Relaxed crystal structures

Y5GaTe5 (C2/m), relaxed in HSE06:
{"group": "C2/m", "cell": {"a": 13.79, "b": 6.111, "c": 8.612, "beta": 108.62}, "sites": [["Y", "2a", 0, 0, 0], ["Y", "4i", 0.3438, 0, 0.6808], ["Y", "4i", 0.3448, 0, 0.1615], ["Ga", "2b", 0, 0.5, 0], ["Te", "2d", 0, 0.5, 0.5], ["Te", "4i", 0.1669, 0, 0.83], ["Te", "4i", 0.1757, 0, 0.3348]]}

SrY4GeTe5 (C2/m), relaxed in HSE06:
{"group": "C2/m", "cell": {"a": 14.225, "b": 6.214, "c": 8.615, "beta": 108.04}, "sites": [["Sr", "2a", 0, 0, 0], ["Y", "4i", 0.348, 0, 0.6836], ["Y", "4i", 0.3477, 0, 0.1619], ["Ge", "2b", 0, 0.5, 0], ["Te", "2d", 0, 0.5, 0.5], ["Te", "4i", 0.1787, 0, 0.8337], ["Te", "4i", 0.1864, 0, 0.3425]]}

CaGeTe2 (Pm), relaxed in HSE06:
{"group": "Pm", "cell": {"a": 4.517, "b": 4.34, "c": 6.326, "beta": 91.83}, "sites": [["Ca", "1a", 0, 0, 0], ["Ge", "1b", 0.4312, 0.5, 0.5428], ["Te", "1a", 0.0245, 0, 0.5039], ["Te", "1b", 0.4963, 0.5, 0.9838]]}

CaGeTe2 (R-3m), relaxed in HSE06:
{"group": "R-3m", "cell": {"a": 4.365, "c": 21.667}, "sites": [["Ca", "3a", 0, 0, 0], ["Ge", "3b", 0, 0, 0.5], ["Te", "6c", 0, 0, 0.2441]]}

CaGeTe2 (P4/mmm), relaxed in HSE06:
{"group": "P4/mmm", "cell": {"a": 4.373, "c": 6.209}, "sites": [["Ca", "1a", 0, 0, 0], ["Ge", "1d", 0.5, 0.5, 0.5], ["Te", "1b", 0, 0, 0.5], ["Te", "1c", 0.5, 0.5, 0]]}

Ca4Sb2Te (I-42d), relaxed in HSE06:
{"group": "I-42d", "cell": {"a": 9.491, "c": 9.492}, "sites": [["Ca", "16e", 0.075, 0.1749, 0.3081], ["Sb", "8d", 0.3679, 0.25, 0.125], ["Te", "4a", 0, 0, 0]]}

La3RhO6 (R-3), relaxed in HSE06:
{"group": "R-3", "cell": {"a": 10.103, "c": 10.475}, "sites": [["La", "18f", 0.047, 0.2679, 0.184], ["Rh", "3a", 0, 0, 0], ["Rh", "3b", 0, 0, 0.5], ["O", "18f", 0.0302, 0.1914, 0.9015], ["O", "18f", 0.0378, 0.1991, 0.4008]]}

La3RhO6 (P21/c), relaxed in HSE06:
{"group": "P2_1/n", "cell": {"a": 5.786, "b": 6.016, "c": 8.37, "beta": 87.85}, "sites": [["Rh", "2a", 0, 0, 0], ["La", "2d", 0, 0, 0.5], ["La", "4e", 0.5234, 0.9441, 0.251], ["O", "4e", 0.1275, 0.0548, 0.2269], ["O", "4e", 0.716, 0.188, 0.0643], ["O", "4e", 0.1774, 0.2852, 0.9302]]}

La3RhO6 (P21/c), relaxed in HSE06:
{"group": "P2_1/c", "cell": {"a": 10.048, "b": 5.928, "c": 10.142, "beta": 111.3}, "sites": [["La", "4e", 0.1034, 0.042, 0.3689], ["La", "4e", 0.3053, 0.0474, 0.769], ["La", "4e", 0.3209, 0.5661, 0.6054], ["Rh", "2a", 0, 0, 0], ["Rh", "2d", 0.5, 0, 0.5], ["O", "4e", 0.0892, 0.0438, 0.849], ["O", "4e", 0.1133, 0.6967, 0.0734], ["O", "4e", 0.1517, 0.1802, 0.1491], ["O", "4e", 0.3239, 0.7065, 0.8963], ["O", "4e", 0.3513, 0.2519, 0.983], ["O", "4e", 0.4983, 0.6313, 0.1933]]}
